Relaxed structures from a DFT study of S at the (10-12)[1-210] symmetric tilt grain boundary in hcp Ru

They can include metastable forms and reference structures, such as a clean host or a free molecule. Learned potentials proposed many of the starting structures, and made any amorphous part.

A bicrystal and its third vector (Ru127S), relaxed in r2SCAN:
128
Lattice="5.4082 6.3328 0 -5.4082 6.3328 0 0 0 25.3381" pbc="T T T"
Ru 0 1.255 0
Ru -2.703 3.848 0
Ru 0.004 3.846 0
Ru 2.705 3.846 0
Ru -2.703 7.588 0
Ru 0.002 7.588 0
Ru 2.705 7.591 0
Ru -0.002 10.179 0
Ru -4.055 5.695 1.309
Ru -1.351 5.695 1.309
Ru 1.353 5.697 1.308
Ru 4.058 5.697 1.308
Ru -1.351 2.963 1.949
Ru 1.353 9.296 1.949
Ru 1.353 2.963 1.953
Ru -1.351 9.296 1.953
Ru 0 0.967 2.921
Ru -2.703 7.3 2.923
Ru 0.002 7.3 2.921
Ru 2.705 7.302 2.921
Ru -2.703 4.723 3.439
Ru 0.001 4.721 3.443
Ru 2.705 4.721 3.444
Ru 0.001 11.053 3.443
Ru -1.35 2.732 4.529
Ru 1.354 2.732 4.533
Ru -1.353 9.065 4.533
Ru 1.351 9.064 4.529
Ru -4.056 6.475 5.026
Ru -1.35 6.474 5.026
Ru 1.353 6.474 5.025
Ru 4.057 6.474 5.025
Ru -2.703 4.464 6.07
Ru 0.003 4.463 6.072
Ru 2.705 4.456 6.084
Ru -0.001 10.796 6.072
Ru 0.001 1.862 6.617
Ru -2.703 8.193 6.624
Ru 0 8.195 6.617
Ru 2.705 8.195 6.614
Ru -4.06 6.187 7.664
Ru -1.346 6.187 7.663
Ru 1.348 6.181 7.673
Ru 4.062 6.181 7.673
Ru -1.349 3.593 8.15
Ru 1.352 9.926 8.15
Ru 1.353 3.6 8.175
Ru -1.351 9.933 8.175
Ru 0.004 1.604 9.245
Ru -0.002 7.937 9.245
Ru 2.705 7.932 9.227
Ru -2.703 7.937 9.261
Ru 2.705 5.345 9.764
Ru -2.703 5.368 9.761
Ru -0.005 5.36 9.8
Ru 0.006 11.693 9.8
Ru -1.364 3.371 10.708
Ru 1.366 9.704 10.708
Ru 1.361 3.333 10.792
Ru -1.36 9.665 10.792
Ru -4.057 6.983 11.359
Ru -1.349 6.983 11.36
Ru 1.363 6.96 11.36
Ru 4.047 6.96 11.36
Ru -0.122 2.475 12.67
Ru -2.703 5.096 12.666
Ru -0.003 5.07 12.668
Ru 2.705 5.076 12.669
Ru 0.124 8.808 12.67
Ru 2.705 8.818 12.669
S -2.704 8.988 12.667
Ru 0.005 11.403 12.669
Ru -4.057 6.981 13.978
Ru -1.349 6.981 13.979
Ru 1.363 6.958 13.977
Ru 4.047 6.959 13.977
Ru 1.363 3.333 14.546
Ru -1.36 9.666 14.546
Ru -1.365 3.371 14.63
Ru 1.367 9.704 14.63
Ru -0.004 5.36 15.539
Ru 0.007 11.693 15.539
Ru 2.705 5.346 15.575
Ru -2.703 5.368 15.58
Ru 0.004 1.605 16.091
Ru -2.703 7.937 16.076
Ru -0.001 7.937 16.091
Ru 2.705 7.932 16.11
Ru -1.349 3.592 17.189
Ru 1.353 3.599 17.162
Ru -1.351 9.931 17.162
Ru 1.351 9.925 17.189
Ru -4.059 6.188 17.675
Ru -1.347 6.188 17.674
Ru 1.349 6.182 17.665
Ru 4.062 6.182 17.665
Ru 0.002 1.862 18.722
Ru -2.703 8.192 18.716
Ru 0.001 8.195 18.722
Ru 2.705 8.194 18.724
Ru -2.703 4.464 19.267
Ru 0.004 4.463 19.264
Ru 2.705 4.456 19.252
Ru -0.002 10.795 19.264
Ru -4.056 6.473 20.312
Ru -1.35 6.474 20.312
Ru 1.352 6.473 20.313
Ru 4.058 6.473 20.313
Ru -1.35 2.732 20.809
Ru 1.355 2.733 20.805
Ru -1.352 9.066 20.805
Ru 1.353 9.065 20.809
Ru -2.703 4.722 21.899
Ru 0.001 4.72 21.896
Ru 2.705 4.719 21.896
Ru 0.001 11.053 21.896
Ru 0 0.967 22.416
Ru -2.703 7.299 22.414
Ru 0.002 7.3 22.416
Ru 2.705 7.301 22.415
Ru -1.351 2.963 23.389
Ru 1.353 2.963 23.385
Ru -1.351 9.296 23.385
Ru 1.353 9.296 23.389
Ru -4.055 5.695 24.029
Ru -1.351 5.695 24.029
Ru 1.353 5.697 24.03
Ru 4.058 5.697 24.03

A bicrystal and its third vector (Ru63S), relaxed in r2SCAN:
64
Lattice="5.4082 0 0 2.7041 6.3328 0.0002 0 0.0007 25.3086" pbc="T T T"
Ru 2.707 1.26 0.001
Ru 5.412 1.259 0.001
Ru 2.706 3.846 0
Ru 5.412 3.849 0
Ru 4.058 5.7 1.309
Ru 6.765 5.7 1.309
Ru 1.354 2.967 1.952
Ru 4.061 2.967 1.952
Ru 2.707 0.971 2.921
Ru 5.411 0.966 2.925
Ru 2.707 4.722 3.444
Ru 5.411 4.725 3.444
Ru 1.354 2.732 4.53
Ru 4.06 2.733 4.53
Ru 1.358 0.142 5.029
Ru 4.057 0.143 5.029
Ru 2.707 4.464 6.076
Ru 5.412 4.459 6.077
Ru 2.707 1.865 6.618
Ru 5.412 1.863 6.615
Ru 4.066 6.188 7.667
Ru 6.757 6.188 7.667
Ru 4.065 3.605 8.164
Ru 6.757 3.605 8.165
Ru 2.707 1.614 9.247
Ru 5.412 1.593 9.239
Ru 2.706 5.332 9.761
Ru 5.413 5.39 9.807
Ru 4.081 3.339 10.759
Ru 6.741 3.338 10.762
Ru 1.332 0.644 11.341
Ru 4.084 0.645 11.342
Ru 2.707 2.452 12.654
S 5.404 2.779 12.656
Ru 2.707 5.078 12.655
Ru 5.412 5.119 12.655
Ru 1.332 0.645 13.968
Ru 4.084 0.646 13.967
Ru 6.742 3.338 14.548
Ru 4.08 3.34 14.55
Ru 2.707 5.333 15.549
Ru 5.413 5.391 15.502
Ru 2.707 1.614 16.062
Ru 5.412 1.594 16.071
Ru 4.065 3.605 17.145
Ru 6.758 3.605 17.144
Ru 4.066 6.188 17.642
Ru 6.757 6.189 17.642
Ru 2.707 1.865 18.691
Ru 5.412 1.863 18.694
Ru 2.707 4.464 19.234
Ru 5.412 4.459 19.232
Ru 1.358 0.143 20.28
Ru 4.057 0.143 20.28
Ru 1.354 2.733 20.779
Ru 4.06 2.733 20.779
Ru 2.707 4.723 21.866
Ru 5.411 4.725 21.866
Ru 2.707 0.972 22.388
Ru 5.411 0.967 22.384
Ru 1.354 2.967 23.357
Ru 4.061 2.967 23.358
Ru 4.058 5.701 24
Ru 6.765 5.702 24.001

A bicrystal and its third vector (Ru31S), relaxed in r2SCAN:
32
Lattice="2.7041 0 0 0 6.3328 0 0 -0.0002 25.1344" pbc="T T T"
Ru 0 1.268 0.001
Ru 0 3.858 0.001
Ru 1.352 5.71 1.309
Ru 1.352 2.978 1.95
Ru 0 0.979 2.924
Ru 0 4.733 3.449
Ru 1.352 2.742 4.527
Ru 1.352 0.151 5.03
Ru 2.704 4.464 6.085
Ru 0 1.875 6.609
Ru 1.352 6.207 7.664
Ru 1.352 3.621 8.179
Ru 0 1.612 9.212
Ru 2.704 5.34 9.793
Ru 1.352 3.337 10.852
Ru 1.352 0.669 11.26
S 2.704 2.354 12.568
Ru 2.704 5.172 12.568
Ru 1.352 0.668 13.876
Ru 1.352 3.337 14.284
Ru 2.704 5.339 15.343
Ru 0 1.611 15.925
Ru 1.352 3.62 16.957
Ru 1.352 6.206 17.472
Ru 2.704 1.874 18.527
Ru 0 4.464 19.051
Ru 1.352 0.15 20.106
Ru 1.352 2.741 20.61
Ru 2.704 4.733 21.687
Ru 2.704 0.979 22.212
Ru 1.352 2.978 23.186
Ru 1.352 5.709 23.827
